Relaxed structures from a DFT study of one Fe atom on free-standing pristine monolayer 1T-PtS2

They can include metastable forms and reference structures, such as a clean host or a free molecule. Learned potentials proposed many of the starting structures, and made any amorphous part.

A slab (FePt16S32, net moment 2 μB), relaxed in r2SCAN+rVV10:
49
Lattice="14.0943 0 0 -7.0471 12.206 0 0 0 16" pbc="T T F"
S 7.926 2.544 6.135
S 7.926 8.579 6.102
S -4.347 11.733 6.102
S 6.105 11.733 6.103
S 0.879 2.534 6.191
S 4.404 2.562 6.155
S 11.449 2.561 6.155
S -0.877 5.599 6.19
S 2.634 5.599 6.19
S 6.15 5.586 6.155
S 9.702 5.585 6.154
S 0.879 8.64 6.19
S -2.653 8.652 6.19
S 4.411 8.652 6.19
S -0.866 11.691 6.155
S 2.625 11.691 6.155
Pt -6.168 10.681 7.218
Pt 2.668 1.525 7.417
Pt 6.163 1.526 7.393
Pt 9.689 1.526 7.393
Pt 13.183 1.525 7.418
Pt -2.644 4.579 7.422
Pt 0.879 4.574 7.439
Pt 4.402 4.579 7.422
Pt 7.926 4.581 7.393
Pt -0.887 7.632 7.439
Pt 2.644 7.632 7.438
Pt 6.18 7.607 7.416
Pt 9.672 7.607 7.417
Pt -2.633 10.707 7.417
Pt 0.879 10.681 7.422
Pt 4.39 10.707 7.418
S 7.926 0.522 8.644
S 6.175 3.555 8.644
S 9.677 3.555 8.644
S 0.879 0.42 8.656
S 4.418 0.519 8.667
S 11.434 0.519 8.667
S -0.891 3.556 8.681
S 2.649 3.556 8.681
S -2.654 6.608 8.681
S 0.879 6.613 8.685
S 4.411 6.608 8.68
S 7.926 6.595 8.666
S -4.484 9.709 8.656
S -0.883 9.674 8.681
S 2.641 9.674 8.681
S 6.241 9.709 8.656
Fe 7.926 10.68 9.898

A slab (FePt16S32, net moment 2 μB), relaxed in r2SCAN+rVV10:
49
Lattice="14.0943 0 0 -7.0471 12.206 0 0 0 16" pbc="T T F"
S 4.44 2.566 6.223
S 7.889 2.566 6.223
S 6.164 5.553 6.223
S 0.861 2.532 6.304
S 11.468 2.532 6.304
S -0.883 5.596 6.283
S 2.633 5.6 6.267
S 9.695 5.6 6.268
S -2.644 8.647 6.283
S 0.879 8.647 6.283
S 4.404 8.669 6.304
S 7.925 8.669 6.304
S -4.426 11.689 6.304
S -0.883 11.69 6.267
S 2.66 11.689 6.303
S 6.164 11.699 6.347
Pt 2.663 1.54 7.522
Pt 6.164 1.533 7.492
Pt 9.666 1.539 7.522
Pt -2.646 4.581 7.531
Pt 0.88 4.581 7.531
Pt 4.408 4.575 7.492
Pt 7.921 4.575 7.492
Pt -4.405 7.627 7.532
Pt -0.883 7.63 7.531
Pt 2.639 7.627 7.531
Pt 6.164 7.604 7.522
Pt -2.642 10.681 7.531
Pt 0.876 10.681 7.531
Pt -0.883 1.54 7.59
Pt -6.157 10.675 7.589
Pt 4.391 10.675 7.589
S 6.164 3.561 8.74
S 4.421 0.522 8.761
S 7.908 0.522 8.761
S -0.883 3.585 8.798
S 2.66 3.571 8.761
S 9.668 3.571 8.761
S -2.647 6.611 8.776
S 0.881 6.611 8.776
S 4.404 6.591 8.761
S 7.925 6.591 8.762
S -4.386 9.653 8.798
S -0.883 9.667 8.776
S 2.62 9.653 8.798
S 0.899 0.521 8.893
S 11.43 0.521 8.893
S 6.164 9.641 8.893
Fe 6.164 11.698 9.777

A slab (FePt16S32, net moment 2 μB), relaxed in r2SCAN+rVV10:
49
Lattice="14.0943 0 0 -7.0471 12.206 0 0 0 16" pbc="T T F"
S 6.202 5.576 6.223
S 9.65 5.576 6.223
S 7.926 8.563 6.223
S 0.879 2.503 6.346
S 4.383 2.493 6.304
S 7.926 2.494 6.268
S 11.469 2.493 6.304
S -0.865 5.542 6.304
S 2.622 5.542 6.304
S -2.638 8.61 6.268
S 0.879 8.606 6.284
S 4.395 8.61 6.268
S -4.408 11.679 6.304
S -0.883 11.657 6.284
S 2.64 11.657 6.283
S 6.165 11.678 6.304
Pt 6.167 1.485 7.532
Pt 9.685 1.485 7.532
Pt 4.424 4.55 7.522
Pt 7.926 4.543 7.493
Pt 11.428 4.549 7.522
Pt -0.884 7.591 7.532
Pt 2.642 7.591 7.532
Pt 6.17 7.585 7.493
Pt 9.683 7.585 7.492
Pt -2.643 10.637 7.532
Pt 0.879 10.64 7.532
Pt 4.401 10.637 7.532
Pt 7.926 10.615 7.522
Pt 2.652 1.479 7.589
Pt 13.2 1.479 7.589
Pt 0.879 4.55 7.589
S 7.926 6.571 8.74
S 4.423 0.456 8.799
S 7.926 0.471 8.776
S 11.429 0.456 8.798
S 6.182 3.532 8.761
S 9.67 3.532 8.762
S -2.665 6.581 8.761
S 0.879 6.595 8.799
S 4.422 6.581 8.761
S -4.408 9.601 8.761
S -0.885 9.621 8.776
S 2.643 9.621 8.776
S 6.166 9.601 8.762
S 0.879 0.446 8.893
S -0.902 3.531 8.893
S 2.66 3.531 8.893
Fe 0.879 2.502 9.777

A slab (FePt16S32), relaxed in r2SCAN+rVV10:
49
Lattice="14.0943 0 0 -7.0471 12.206 0 0 0 16" pbc="T T F"
Fe 0.647 0.05 6.37
S 5.55 11.977 6.401
S 0.891 2.501 6.797
S -4.258 11.691 6.842
S 4.426 2.55 6.926
S 7.888 2.564 6.935
S 11.37 2.615 6.869
S -0.888 5.612 6.945
S 2.657 5.605 6.907
S 6.176 5.608 6.937
S 4.4 8.63 6.876
S 2.523 11.721 6.883
S 9.695 5.6 6.956
S -2.602 8.624 7.021
S 8.018 8.637 6.965
S 0.881 8.653 6.97
S -0.872 11.683 6.981
Pt 4.359 10.709 8.041
Pt 2.654 1.531 8.142
Pt 9.651 1.546 8.147
Pt 13.145 1.567 8.057
Pt 0.892 4.574 8.135
Pt 6.158 1.529 8.202
Pt -2.641 4.58 8.197
Pt 4.414 4.587 8.17
Pt 7.921 4.593 8.193
Pt -4.365 7.606 8.247
Pt -0.848 7.614 8.249
Pt 2.663 7.63 8.176
Pt 6.184 7.66 8.152
Pt -6.034 10.627 8.218
Pt 0.884 10.674 8.235
Pt -2.605 10.64 8.266
S 0.829 0.499 9.313
S 11.439 0.522 9.316
S 6.18 9.767 9.272
S -0.854 3.526 9.401
S 2.637 3.543 9.389
S 6.156 3.574 9.437
S 9.687 3.56 9.429
S 0.926 6.551 9.424
S 4.429 6.63 9.41
S 7.918 6.631 9.442
S 2.722 9.671 9.416
S 4.382 0.524 9.45
S 7.929 0.522 9.45
S -2.597 6.581 9.51
S -0.859 9.643 9.513
S -4.206 9.527 9.63

A slab (FePt16S32, net moment 2 μB), relaxed in r2SCAN+rVV10:
49
Lattice="14.0943 0 0 -7.0471 12.206 0 0 0 16" pbc="T T F"
S 4.384 8.405 6.37
S 2.637 5.539 6.49
S 6.158 5.564 6.487
S 0.863 2.502 6.6
S 4.373 2.472 6.577
S 7.973 2.477 6.585
S -0.884 5.596 6.571
S 9.7 5.599 6.55
S -2.638 8.66 6.563
S 0.89 8.663 6.558
S 7.928 8.673 6.551
S -4.424 11.692 6.611
S -0.855 11.684 6.59
S 11.455 2.559 6.685
S 2.738 11.737 6.729
S 6.13 11.737 6.689
Pt 6.149 7.575 7.735
Pt 6.175 1.508 7.824
Pt 4.406 4.54 7.751
Pt 0.882 4.576 7.804
Pt 7.923 4.57 7.765
Pt -4.408 7.637 7.798
Pt -0.873 7.642 7.807
Pt 2.641 7.582 7.753
Pt 4.423 10.538 7.783
Pt -2.631 10.676 7.831
Pt 0.915 10.68 7.848
Pt 2.644 1.514 7.865
Pt -0.881 1.606 7.945
Pt -2.646 4.62 7.854
Pt -6.158 10.672 7.859
Pt 9.69 1.579 7.96
S 6.171 3.563 9.031
S 0.886 6.609 9.044
S 4.404 6.564 8.979
S 7.918 6.596 9.02
S 2.678 9.58 9.036
S 4.419 0.5 9.094
S 7.91 0.503 9.125
S 2.652 3.574 9.056
S -0.861 3.667 9.132
S 9.648 3.675 9.117
S -2.646 6.656 9.065
S -4.389 9.647 9.075
S -0.867 9.66 9.064
S 0.848 0.478 9.205
S 6.231 9.532 9.159
S 11.383 1.181 9.601
Fe 5.651 11.67 9.63

A slab (FePt16S32, net moment 4 μB), relaxed in r2SCAN+rVV10:
49
Lattice="14.0943 0 0 -7.0471 12.206 0 0 0 16" pbc="T T F"
S 1.013 2.621 6.581
S 11.278 2.63 6.569
S 6.153 11.507 6.569
S 4.361 2.514 6.736
S 7.883 2.516 6.709
S -0.912 5.602 6.717
S 2.594 5.575 6.736
S 6.105 5.561 6.705
S 9.622 5.572 6.653
S -2.661 8.638 6.708
S 0.853 8.641 6.74
S 4.356 8.624 6.709
S 7.873 8.602 6.653
S -4.416 11.67 6.717
S -0.901 11.679 6.74
S 2.624 11.689 6.731
Fe 13.197 1.518 7.037
Pt 7.881 4.557 7.94
Pt 11.395 4.604 7.937
Pt 6.123 7.601 7.94
Pt 9.648 7.607 7.918
Pt 7.921 10.622 7.937
Pt 2.605 1.479 7.99
Pt 6.138 1.505 7.984
Pt 9.678 1.517 7.966
Pt 0.819 4.572 7.99
Pt 4.356 4.551 7.975
Pt -0.913 7.625 7.977
Pt 2.608 7.618 7.984
Pt -2.664 10.658 7.977
Pt 0.864 10.673 7.987
Pt 4.389 10.678 7.966
S 4.368 0.487 9.231
S 7.928 0.511 9.224
S 2.581 3.527 9.234
S 6.131 3.546 9.215
S 9.655 3.564 9.189
S -2.703 6.607 9.19
S 0.842 6.595 9.231
S 4.372 6.591 9.215
S 7.894 6.594 9.173
S -4.441 9.617 9.19
S 6.15 9.635 9.189
S -0.904 9.652 9.235
S 2.642 9.666 9.224
S 11.337 0.445 9.34
S 1.087 0.246 9.431
Pt -0.733 1.614 9.425
S -1.007 3.874 9.431

A slab (FePt16S32, net moment 4 μB), relaxed in r2SCAN+rVV10:
49
Lattice="14.0943 0 0 -7.0471 12.206 0 0 0 16" pbc="T T F"
S 1.04 2.619 6.569
S 11.289 2.619 6.57
S 6.165 11.514 6.581
S 4.416 2.582 6.652
S 7.914 2.582 6.653
S -0.883 5.585 6.731
S 2.638 5.617 6.709
S 6.165 5.634 6.705
S 9.691 5.617 6.71
S -2.636 8.642 6.74
S 0.871 8.642 6.74
S 4.397 8.668 6.736
S 7.932 8.668 6.736
S -4.386 11.691 6.717
S -0.883 11.687 6.708
S 2.621 11.691 6.718
Fe 13.212 1.514 7.037
Pt 2.69 1.531 7.937
Pt 6.164 1.543 7.919
Pt 9.639 1.531 7.938
Pt 4.407 4.598 7.94
Pt 7.922 4.598 7.94
Pt 0.876 4.561 7.965
Pt 11.453 4.562 7.966
Pt -4.4 7.634 7.984
Pt -0.883 7.617 7.987
Pt 2.635 7.634 7.984
Pt 6.165 7.654 7.975
Pt -6.144 10.706 7.99
Pt -2.633 10.68 7.977
Pt 0.868 10.68 7.977
Pt 4.379 10.706 7.991
S 4.426 0.533 9.19
S 7.902 0.533 9.19
S 2.659 3.558 9.189
S 6.164 3.568 9.173
S 9.67 3.558 9.19
S -2.644 6.581 9.225
S 0.879 6.58 9.224
S 4.406 6.619 9.215
S 7.923 6.619 9.216
S -4.403 9.675 9.231
S -0.883 9.658 9.235
S 2.638 9.675 9.231
S 6.165 9.703 9.234
S -0.883 3.661 9.341
S 1.212 0.431 9.43
S 11.117 0.431 9.431
Pt 13.212 1.324 9.424

A slab (FePt16S32, net moment 4 μB), relaxed in r2SCAN+rVV10:
49
Lattice="14.0943 0 0 -7.0471 12.206 0 0 0 16" pbc="T T F"
S 7.922 8.487 6.58
S -4.25 11.798 6.569
S 6 11.798 6.569
S 0.875 2.558 6.731
S 4.396 2.589 6.709
S 7.922 2.606 6.704
S 11.45 2.589 6.709
S -0.878 5.615 6.74
S 2.629 5.615 6.74
S 6.155 5.641 6.735
S 9.69 5.641 6.735
S -2.628 8.664 6.717
S 0.875 8.66 6.707
S 4.379 8.664 6.717
S -0.873 11.761 6.652
S 2.625 11.761 6.652
Fe -6.172 10.692 7.036
Pt 6.165 1.571 7.939
Pt 9.68 1.571 7.939
Pt -2.599 10.71 7.936
Pt 0.875 10.721 7.918
Pt 4.35 10.71 7.936
Pt -0.883 1.534 7.965
Pt 2.634 1.535 7.965
Pt -2.642 4.606 7.983
Pt 0.875 4.59 7.986
Pt 4.393 4.606 7.983
Pt 7.923 4.627 7.974
Pt -4.386 7.679 7.99
Pt -0.875 7.653 7.976
Pt 2.626 7.653 7.977
Pt 6.136 7.678 7.99
S 4.418 0.531 9.188
S 7.923 0.541 9.173
S 11.428 0.531 9.188
S -0.886 3.553 9.224
S 2.637 3.553 9.224
S 6.164 3.592 9.215
S 9.681 3.592 9.215
S -2.645 6.648 9.23
S 0.875 6.631 9.234
S 4.396 6.648 9.23
S 7.923 6.676 9.233
S -0.863 9.712 9.189
S 2.613 9.712 9.19
S 0.876 0.634 9.34
S -4.078 9.61 9.428
S 5.827 9.608 9.431
Pt 7.922 10.503 9.424

A slab (FePt16S32, net moment 2 μB), relaxed in r2SCAN+rVV10:
49
Lattice="14.0943 0 0 -7.0471 12.206 0 0 0 16" pbc="T T F"
Fe 7.626 10.872 6.23
S 5.711 11.978 6.544
S 11.391 2.623 6.922
S 2.558 11.736 6.922
S 0.899 2.559 6.954
S 4.396 2.551 7.009
S 7.888 2.584 6.989
S -0.869 5.611 7.022
S 2.647 5.609 7.001
S 6.17 5.624 7.009
S 9.698 5.622 7.019
S 4.415 8.649 6.954
S 0.887 8.654 7.022
S -0.885 11.703 7.019
S -2.602 8.64 7.075
S 7.99 8.703 7.078
S -4.407 11.643 7.076
Pt 13.176 1.557 8.123
Pt 4.373 10.724 8.123
Pt 2.619 1.53 8.249
Pt 9.662 1.559 8.192
Pt 0.895 4.579 8.246
Pt 2.663 7.642 8.246
Pt 6.166 7.673 8.249
Pt 6.153 1.54 8.257
Pt -2.633 4.589 8.26
Pt 4.408 4.593 8.251
Pt 7.924 4.608 8.257
Pt -4.344 7.63 8.326
Pt -0.844 7.625 8.301
Pt -2.598 10.654 8.325
Pt 0.89 10.692 8.26
Pt -6.049 10.63 8.592
S 11.437 0.534 9.378
S 4.393 0.522 9.524
S 7.935 0.533 9.483
S 0.797 0.551 9.477
S -0.863 3.509 9.463
S 2.647 3.549 9.483
S 6.164 3.579 9.501
S 9.688 3.568 9.483
S 0.924 6.604 9.516
S 4.431 6.639 9.483
S 7.926 6.641 9.524
S 2.711 9.699 9.464
S 6.103 9.741 9.477
S -2.599 6.592 9.556
S -0.828 9.662 9.556
S -4.11 9.511 9.77

A slab (FePt16S32, net moment 4 μB), relaxed in r2SCAN+rVV10:
49
Lattice="14.0943 0 0 -7.0471 12.206 0 0 0 16" pbc="T T F"
S 7.809 8.334 6.569
Pt -6.012 10.595 6.576
S -4.191 11.962 6.569
S 6.058 11.764 6.66
S 11.458 2.543 6.776
S 0.872 2.573 6.811
S 4.375 2.592 6.81
S 7.912 2.556 6.765
S -0.906 5.617 6.785
S 2.615 5.614 6.827
S 6.113 5.602 6.81
S 9.658 5.614 6.769
S 4.377 8.645 6.811
S -2.698 8.682 6.766
S 0.852 8.662 6.785
S -0.91 11.722 6.769
S 2.65 11.698 6.776
Pt 9.68 1.536 8.013
Pt 13.205 1.531 8.034
Pt 6.152 1.551 8.023
Pt 7.902 4.583 8.023
Pt 11.424 4.59 8.016
Pt 9.635 7.636 8.01
Pt -0.923 7.657 8.025
Pt -2.673 10.73 8.01
Pt 0.859 10.703 8.016
Pt 4.399 10.691 8.034
Pt 2.642 1.587 8.063
Pt 0.845 4.607 8.06
Pt 4.37 4.601 8.081
Pt 6.117 7.605 8.063
Pt 2.602 7.651 8.06
Fe 7.918 10.69 8.963
S 4.4 0.538 9.283
S 7.915 0.529 9.26
S 11.44 0.52 9.269
S -0.922 3.584 9.29
S 2.595 3.607 9.347
S 6.155 3.571 9.292
S 9.669 3.567 9.26
S -2.685 6.633 9.264
S 0.827 6.647 9.295
S 4.344 6.636 9.347
S 7.903 6.607 9.282
S -0.917 9.695 9.264
S 2.605 9.693 9.291
S 0.875 0.702 9.431
S -4.266 9.587 9.419
S 5.999 9.578 9.431

A slab (FePt16S32, net moment 4 μB), relaxed in r2SCAN+rVV10:
49
Lattice="14.0943 0 0 -7.0471 12.206 0 0 0 16" pbc="T T F"
S 4.529 8.35 6.569
Pt 4.255 10.611 6.576
S 2.434 11.979 6.569
S 6.279 11.779 6.66
S 0.879 2.558 6.776
S 4.425 2.572 6.765
S 7.963 2.607 6.81
S 11.466 2.589 6.811
S -0.851 5.633 6.785
S 2.68 5.629 6.769
S 6.225 5.617 6.81
S 9.722 5.63 6.827
S -2.609 8.678 6.785
S 0.941 8.697 6.766
S 7.961 8.66 6.811
S -4.406 11.713 6.776
S -0.847 11.737 6.769
Pt -0.868 1.546 8.034
Pt 2.658 1.551 8.013
Pt 6.186 1.567 8.023
Pt 0.913 4.606 8.016
Pt 4.435 4.599 8.023
Pt -0.834 7.673 8.025
Pt 2.702 7.652 8.01
Pt -6.156 10.707 8.034
Pt -2.616 10.719 8.016
Pt 0.916 10.746 8.01
Pt 9.695 1.602 8.063
Pt -2.601 4.623 8.06
Pt 7.968 4.617 8.082
Pt 6.221 7.62 8.063
Pt -4.359 7.667 8.06
Fe 4.419 10.706 8.963
S 0.898 0.535 9.269
S 4.422 0.545 9.26
S 7.938 0.554 9.283
S -0.835 3.6 9.29
S 2.669 3.583 9.26
S 6.183 3.586 9.292
S 9.743 3.622 9.347
S 0.928 6.649 9.264
S 4.434 6.622 9.283
S -2.583 6.663 9.295
S 7.994 6.652 9.347
S -4.362 9.708 9.29
S -0.839 9.71 9.264
S 11.463 0.717 9.431
S 2.509 9.603 9.419
S 6.338 9.594 9.431
